Relaxed structures: P63/m Nb3Te4(10-10) on F-43m CdTe(110)

3 cells of Nb3Te4(10-10) on 4 of CdTe(110), with [1-213] along [1-1-1]; the film is strained by +3.3% and −0.9% in the plane and −1.6% along its normal. The learned potential PET-MAD placed the film on the substrate, for up to three pairs of terminations. DFT then relaxed up to 6 Å on each side of the interface, with the rest of the substrate held and the rest of the film rigid, and the same atoms of each slab alone.

The interface (40 Cd, 36 Nb and 88 Te atoms), relaxed in r2SCAN+rVV10:
164
Lattice="9.2304 6.5269 0 -9.2304 6.5269 0 0 0 53.76" pbc="T T F"
Te -4.618 5.041 6.921
Te -0.002 5.041 6.921
Te 4.613 5.041 6.921
Te -0.002 11.568 6.921
Cd -2.311 3.733 7.727
Cd 2.304 3.733 7.727
Cd -2.311 10.26 7.727
Cd 2.304 10.26 7.727
Cd -4.616 6.459 9.341
Cd -0.001 6.459 9.341
Cd 4.614 6.459 9.341
Cd -0.001 12.986 9.341
Te -6.926 8.105 9.469
Te -2.31 8.105 9.469
Te 2.305 8.105 9.469
Te 6.92 8.105 9.469
Cd -2.308 3.264 11.731
Cd 2.308 3.264 11.731
Te -4.615 4.895 11.731
Te 0 4.895 11.731
Te 4.615 4.895 11.731
Cd -2.308 9.79 11.731
Cd 2.308 9.79 11.731
Te 0 11.422 11.731
Cd 0 0 14.039
Te -2.308 1.632 14.039
Te 2.308 1.632 14.039
Cd -4.615 6.527 14.039
Cd 0 6.527 14.039
Cd 4.615 6.527 14.039
Te -2.308 8.159 14.039
Te 2.308 8.159 14.039
Cd -2.308 3.264 16.346
Cd 2.308 3.264 16.346
Te -4.615 4.895 16.346
Te 0 4.895 16.346
Te 4.615 4.895 16.346
Cd -2.308 9.79 16.346
Cd 2.308 9.79 16.346
Te 0 11.422 16.346
Cd 0 0 18.654
Te -2.308 1.632 18.654
Te 2.308 1.632 18.654
Cd -4.615 6.527 18.654
Cd 0 6.527 18.654
Cd 4.615 6.527 18.654
Te -2.308 8.159 18.654
Te 2.308 8.159 18.654
Cd -2.308 3.264 20.962
Cd 2.308 3.264 20.962
Te -4.615 4.895 20.962
Te 0 4.895 20.962
Te 4.615 4.895 20.962
Cd -2.308 9.79 20.962
Cd 2.308 9.79 20.962
Te 0 11.422 20.962
Cd 0 0 23.269
Te -2.308 1.632 23.269
Te 2.308 1.632 23.269
Cd -4.615 6.527 23.269
Cd 0 6.527 23.269
Cd 4.615 6.527 23.269
Te -2.308 8.159 23.269
Te 2.308 8.159 23.269
Cd -2.338 3.515 25.324
Te -4.739 4.91 25.493
Te 0.109 4.855 25.509
Cd 2.187 9.803 25.578
Te -0.209 11.364 25.568
Cd 2.401 3.174 25.66
Te 4.662 4.911 25.693
Cd -2.435 9.533 25.754
Cd -0.091 6.985 27.282
Cd 4.792 7.114 27.538
Te -2.206 2.431 27.949
Cd 8.864 6.375 27.856
Te 2.269 8.253 27.867
Te -7.17 7.882 27.995
Cd -4.268 5.827 28.144
Te -2.426 8.098 28.14
Nb -0.023 1.928 30.093
Nb -3.048 3.936 30.211
Nb -6.244 6.381 30.255
Te 1.452 10.665 30.428
Te 7.627 6.134 30.5
Te 4.556 8.301 30.637
Te -0.668 4.189 31.538
Te 2.333 2.133 31.637
Te -3.789 6.327 31.57
Nb -5.438 4.092 31.95
Nb -2.277 1.873 32.016
Nb -8.497 6.352 32.024
Te 5.445 6.33 33.586
Te 2.344 8.537 33.583
Te -0.713 10.71 33.579
Te -0.394 1.421 34.143
Te -3.459 3.565 34.099
Te 2.045 4.849 34.127
Te -6.534 5.767 34.098
Te -1.043 7 34.106
Te -4.127 9.157 34.105
Nb 2.388 2.129 34.609
Nb -0.643 4.282 34.607
Nb -3.725 6.437 34.597
Nb 6.652 4.804 35.577
Nb 3.575 6.98 35.577
Nb 0.498 9.156 35.577
Nb 6.429 7.792 35.737
Nb 3.352 9.968 35.737
Nb 0.275 12.143 35.737
Nb 1.438 3.99 36.703
Nb -1.639 6.166 36.703
Nb -4.715 8.341 36.703
Te -1.266 3.445 37.19
Te 4.23 4.666 37.182
Te -4.343 5.62 37.19
Te 1.153 6.841 37.182
Te -7.42 7.796 37.19
Te -1.923 9.017 37.182
Te 7.644 6.262 37.735
Te 4.567 8.438 37.735
Te 1.49 10.614 37.735
Nb 3.071 6.297 39.288
Nb -0.006 8.473 39.288
Nb -3.083 10.649 39.288
Te 1.488 4.038 39.684
Te -1.588 6.214 39.684
Te -4.665 8.39 39.684
Te 5.432 6.378 40.792
Te 2.356 8.553 40.792
Te -0.721 10.729 40.792
Nb 3.851 4.123 41.185
Nb 0.774 6.298 41.185
Nb -2.303 8.474 41.185
Te 2.417 2.091 42.851
Te -0.66 4.267 42.851
Te -3.737 6.442 42.851
Te 8.262 7.099 43.112
Te 5.185 9.275 43.112
Te 2.108 11.451 43.112
Te 2.757 5.842 43.284
Te -0.319 8.018 43.284
Te -3.396 10.193 43.284
Nb 5.549 6.529 43.715
Nb 2.472 8.705 43.715
Nb -0.604 10.88 43.715
Nb 0.508 2.659 44.812
Nb -2.569 4.835 44.812
Nb -5.646 7.011 44.812
Nb 3.471 3.586 44.923
Nb 0.394 5.762 44.923
Nb -2.682 7.937 44.923
Nb 7.741 6.364 45.665
Nb 4.664 8.54 45.665
Nb 1.587 10.715 45.665
Te 5.073 5.853 46.407
Te 1.996 8.029 46.407
Te -1.081 10.205 46.407
Te -1.87 2.56 46.547
Te -4.946 4.735 46.547
Te -8.023 6.911 46.547
Te 1.571 4.161 46.862
Te -1.506 6.337 46.862
Te -4.582 8.513 46.862

The strained slab of P63/m Nb3Te4(10-10) alone (36 Nb and 48 Te atoms), relaxed in r2SCAN+rVV10:
84
Lattice="9.2304 6.5269 0 -9.2304 6.5269 0 0 0 30.24" pbc="T T F"
Nb -0.139 1.793 6.803
Nb -3.216 3.969 6.803
Nb -6.293 6.144 6.803
Te 7.552 6.141 6.832
Te 4.476 8.317 6.832
Te 1.399 10.493 6.832
Te 2.311 1.995 8.071
Te -0.766 4.171 8.071
Te -3.842 6.346 8.071
Nb -2.396 1.865 8.426
Nb -5.473 4.041 8.426
Nb -8.549 6.216 8.426
Te 5.388 6.325 10.084
Te 2.311 8.501 10.084
Te -0.766 10.676 10.084
Te -0.435 1.379 10.612
Te -3.511 3.555 10.612
Te 1.988 4.796 10.615
Te -6.588 5.731 10.612
Te -1.089 6.972 10.615
Te -4.166 9.147 10.615
Nb 2.369 2.076 11.111
Nb -0.708 4.251 11.111
Nb -3.785 6.427 11.111
Nb 6.607 4.782 12.082
Nb 3.531 6.957 12.082
Nb 0.454 9.133 12.082
Nb 6.384 7.769 12.242
Nb 3.308 9.945 12.242
Nb 0.231 12.121 12.242
Nb 1.394 3.967 13.208
Nb -1.683 6.143 13.208
Nb -4.76 8.319 13.208
Te -1.31 3.422 13.695
Te 4.186 4.643 13.687
Te -4.387 5.598 13.695
Te 1.109 6.819 13.687
Te -7.464 7.773 13.695
Te -1.968 8.994 13.687
Te 7.6 6.239 14.24
Te 4.523 8.415 14.24
Te 1.446 10.591 14.24
Nb 3.027 6.275 15.793
Nb -0.05 8.45 15.793
Nb -3.127 10.626 15.793
Te 1.444 4.016 16.189
Te -1.633 6.191 16.189
Te -4.709 8.367 16.189
Te 5.388 6.355 17.297
Te 2.311 8.531 17.297
Te -0.765 10.706 17.297
Nb 3.807 4.1 17.69
Nb 0.73 6.275 17.69
Nb -2.347 8.451 17.69
Te 2.373 2.068 19.356
Te -0.704 4.244 19.356
Te -3.781 6.42 19.356
Te 8.217 7.077 19.617
Te 5.141 9.252 19.617
Te 2.064 11.428 19.617
Te 2.713 5.819 19.789
Te -0.364 7.995 19.789
Te -3.441 10.17 19.789
Nb 5.505 6.506 20.221
Nb 2.428 8.682 20.221
Nb -0.649 10.858 20.221
Nb 0.464 2.636 21.317
Nb -2.613 4.812 21.317
Nb -5.69 6.988 21.317
Nb 3.427 3.563 21.428
Nb 0.35 5.739 21.428
Nb -2.727 7.915 21.428
Nb 7.696 6.341 22.17
Nb 4.62 8.517 22.17
Nb 1.543 10.692 22.17
Te 5.029 5.83 22.913
Te 1.952 8.006 22.913
Te -1.125 10.182 22.913
Te -1.914 2.537 23.052
Te -4.991 4.712 23.052
Te -8.068 6.888 23.052
Te 1.527 4.138 23.367
Te -1.55 6.314 23.367
Te -4.627 8.49 23.367

The interface (40 Cd, 36 Nb and 88 Te atoms), relaxed in r2SCAN+rVV10:
164
Lattice="9.2304 6.5269 0 -9.2304 6.5269 0 0 0 53.76" pbc="T T F"
Te -4.618 5.041 6.57
Te -0.002 5.041 6.57
Te 4.613 5.041 6.57
Te -0.002 11.568 6.57
Cd -2.311 3.733 7.376
Cd 2.304 3.733 7.376
Cd -2.311 10.26 7.376
Cd 2.304 10.26 7.376
Cd -4.616 6.459 8.99
Cd -0.001 6.459 8.99
Cd 4.614 6.459 8.99
Cd -0.001 12.986 8.99
Te -6.926 8.105 9.118
Te -2.31 8.105 9.118
Te 2.305 8.105 9.118
Te 6.92 8.105 9.118
Cd -2.308 3.264 11.381
Cd 2.308 3.264 11.381
Te -4.615 4.895 11.381
Te 0 4.895 11.381
Te 4.615 4.895 11.381
Cd -2.308 9.79 11.381
Cd 2.308 9.79 11.381
Te 0 11.422 11.381
Cd 0 0 13.688
Te -2.308 1.632 13.688
Te 2.308 1.632 13.688
Cd -4.615 6.527 13.688
Cd 0 6.527 13.688
Cd 4.615 6.527 13.688
Te -2.308 8.159 13.688
Te 2.308 8.159 13.688
Cd -2.308 3.264 15.996
Cd 2.308 3.264 15.996
Te -4.615 4.895 15.996
Te 0 4.895 15.996
Te 4.615 4.895 15.996
Cd -2.308 9.79 15.996
Cd 2.308 9.79 15.996
Te 0 11.422 15.996
Cd 0 0 18.303
Te -2.308 1.632 18.303
Te 2.308 1.632 18.303
Cd -4.615 6.527 18.303
Cd 0 6.527 18.303
Cd 4.615 6.527 18.303
Te -2.308 8.159 18.303
Te 2.308 8.159 18.303
Cd -2.308 3.264 20.611
Cd 2.308 3.264 20.611
Te -4.615 4.895 20.611
Te 0 4.895 20.611
Te 4.615 4.895 20.611
Cd -2.308 9.79 20.611
Cd 2.308 9.79 20.611
Te 0 11.422 20.611
Cd 0 0 22.919
Te -2.308 1.632 22.919
Te 2.308 1.632 22.919
Cd -4.615 6.527 22.919
Cd 0 6.527 22.919
Cd 4.615 6.527 22.919
Te -2.308 8.159 22.919
Te 2.308 8.159 22.919
Te 0.027 4.82 25.17
Te 4.612 4.84 25.211
Te -4.594 4.894 25.196
Cd 2.304 9.845 25.162
Te -0.035 11.414 25.214
Cd -2.304 3.213 25.26
Cd -2.322 9.712 25.305
Cd 2.327 3.148 25.368
Cd -0.024 6.967 26.911
Cd -4.627 6.959 27.038
Cd -0.001 0.416 27.082
Cd 4.678 6.916 27.066
Te 2.318 8.318 27.477
Te -2.285 1.842 27.674
Te -2.306 8.291 27.725
Te 2.308 1.753 27.847
Te -0.809 10.5 30.65
Te 5.335 6.079 30.657
Te 2.234 8.253 30.881
Te -0.466 1.166 31.049
Te -3.551 3.342 31.087
Te -6.613 5.495 31.053
Te 1.843 4.418 31.169
Te -1.262 6.586 31.188
Te -4.31 8.752 31.187
Nb 2.243 1.721 31.845
Nb -0.824 3.898 31.885
Nb -3.934 6.062 31.901
Nb -2.724 11.003 32.616
Nb 3.503 6.592 32.661
Nb 0.237 8.905 32.655
Nb 6.409 7.569 32.759
Nb 3.347 9.826 32.821
Nb 0.213 11.959 32.776
Nb 1.323 3.699 33.847
Nb -1.742 5.858 33.872
Nb -4.855 8.037 33.86
Te 4.137 4.378 34.285
Te 1.065 6.596 34.271
Te -2.052 8.742 34.29
Te -1.37 3.124 34.446
Te -7.549 7.492 34.418
Te -4.447 5.315 34.47
Te 7.533 5.955 34.732
Te 4.492 8.134 34.724
Te 1.374 10.335 34.73
Nb 3.04 6.129 36.389
Nb -0.037 8.305 36.389
Nb -3.114 10.48 36.389
Te 1.457 3.87 36.786
Te -1.62 6.046 36.786
Te -4.697 8.221 36.786
Te 5.401 6.209 37.893
Te 2.324 8.385 37.893
Te -0.753 10.561 37.893
Nb 3.82 3.954 38.286
Nb 0.743 6.13 38.286
Nb -2.334 8.306 38.286
Te 2.327 1.808 39.847
Te -0.75 3.984 39.847
Te -3.827 6.159 39.847
Te 2.658 5.582 40.392
Te 8.158 6.8 40.395
Te -0.418 7.758 40.392
Te 5.081 8.976 40.395
Te -3.495 9.934 40.392
Te 2.004 11.152 40.395
Nb 5.453 6.253 40.881
Nb 2.376 8.428 40.881
Nb -0.701 10.604 40.881
Nb 0.467 2.46 41.844
Nb -2.61 4.636 41.844
Nb -5.687 6.812 41.844
Nb 3.321 3.273 42.003
Nb 0.244 5.448 42.003
Nb -2.833 7.624 42.003
Nb 7.557 5.976 42.971
Nb 4.48 8.152 42.971
Nb 1.403 10.327 42.971
Te -1.953 2.313 43.447
Te -5.03 4.489 43.447
Te -8.107 6.665 43.447
Te 4.862 5.429 43.474
Te 1.785 7.605 43.474
Te -1.292 9.78 43.474
Te 1.463 3.905 43.995
Te -1.614 6.081 43.995
Te -4.691 8.256 43.995
Nb -0.02 1.788 45.575
Nb -3.097 3.963 45.575
Nb -6.173 6.139 45.575
Te 7.569 5.989 46.029
Te 4.492 8.164 46.029
Te 1.416 10.34 46.029
Nb -2.238 1.908 47.215
Te 2.372 1.91 47.157
Nb -5.315 4.084 47.215
Te -0.705 4.086 47.157
Nb -8.392 6.26 47.215
Te -3.781 6.261 47.157

The strained slab of P63/m Nb3Te4(10-10) alone (36 Nb and 48 Te atoms), relaxed in r2SCAN+rVV10:
84
Lattice="9.2304 6.5269 0 -9.2304 6.5269 0 0 0 30.24" pbc="T T F"
Te 5.344 6.116 6.836
Te 2.266 8.292 6.836
Te -0.81 10.469 6.835
Te -0.462 1.167 7.215
Te -3.539 3.342 7.217
Te -6.617 5.519 7.216
Te 1.829 4.407 7.345
Te -1.248 6.582 7.346
Te -4.324 8.758 7.346
Nb 2.236 1.718 8.055
Nb -0.841 3.894 8.055
Nb -3.918 6.069 8.056
Nb 3.432 6.676 8.78
Nb 0.355 8.854 8.781
Nb -2.72 11.03 8.781
Nb 6.402 7.602 8.933
Nb 3.318 9.781 8.934
Nb 0.243 11.956 8.933
Nb 1.325 3.696 10.032
Nb -1.753 5.87 10.033
Nb -4.83 8.046 10.033
Te 4.138 4.409 10.428
Te 1.061 6.585 10.427
Te -2.016 8.76 10.428
Te -1.374 3.137 10.623
Te -4.453 5.312 10.623
Te -7.529 7.489 10.623
Te 7.55 5.972 10.887
Te 4.474 8.148 10.883
Te 1.395 10.324 10.886
Nb 3.046 6.136 12.546
Nb -0.03 8.312 12.546
Nb -3.107 10.487 12.546
Te 1.464 3.877 12.942
Te -1.613 6.053 12.942
Te -4.69 8.228 12.942
Te 5.408 6.216 14.05
Te 2.331 8.392 14.05
Te -0.746 10.568 14.05
Nb 3.826 3.961 14.443
Nb 0.749 6.137 14.443
Nb -2.327 8.312 14.443
Te 2.334 1.815 16.004
Te -0.743 3.991 16.004
Te -3.82 6.166 16.004
Te 2.665 5.589 16.549
Te -0.412 7.765 16.549
Te -3.489 9.941 16.549
Te 8.165 6.807 16.552
Te 5.088 8.983 16.552
Te 2.011 11.159 16.552
Nb 5.46 6.26 17.037
Nb 2.383 8.435 17.037
Nb -0.694 10.611 17.037
Nb 0.473 2.467 18
Nb -2.603 4.643 18
Nb -5.68 6.819 18
Nb 3.327 3.28 18.16
Nb 0.25 5.455 18.16
Nb -2.826 7.631 18.16
Nb 7.563 5.983 19.127
Nb 4.487 8.159 19.127
Nb 1.41 10.334 19.127
Te -1.946 2.32 19.603
Te -5.023 4.496 19.603
Te 4.868 5.436 19.63
Te -8.1 6.672 19.603
Te 1.791 7.612 19.63
Te -1.286 9.787 19.63
Te 1.47 3.912 20.151
Te -1.607 6.088 20.151
Te -4.684 8.263 20.151
Nb -0.013 1.795 21.732
Nb -3.09 3.97 21.732
Nb -6.167 6.146 21.732
Te 7.576 5.996 22.185
Te 4.499 8.171 22.185
Te 1.422 10.347 22.185
Te 2.379 1.917 23.313
Te -0.698 4.093 23.313
Te -3.775 6.268 23.313
Nb -2.231 1.915 23.372
Nb -5.308 4.091 23.372
Nb -8.385 6.267 23.372
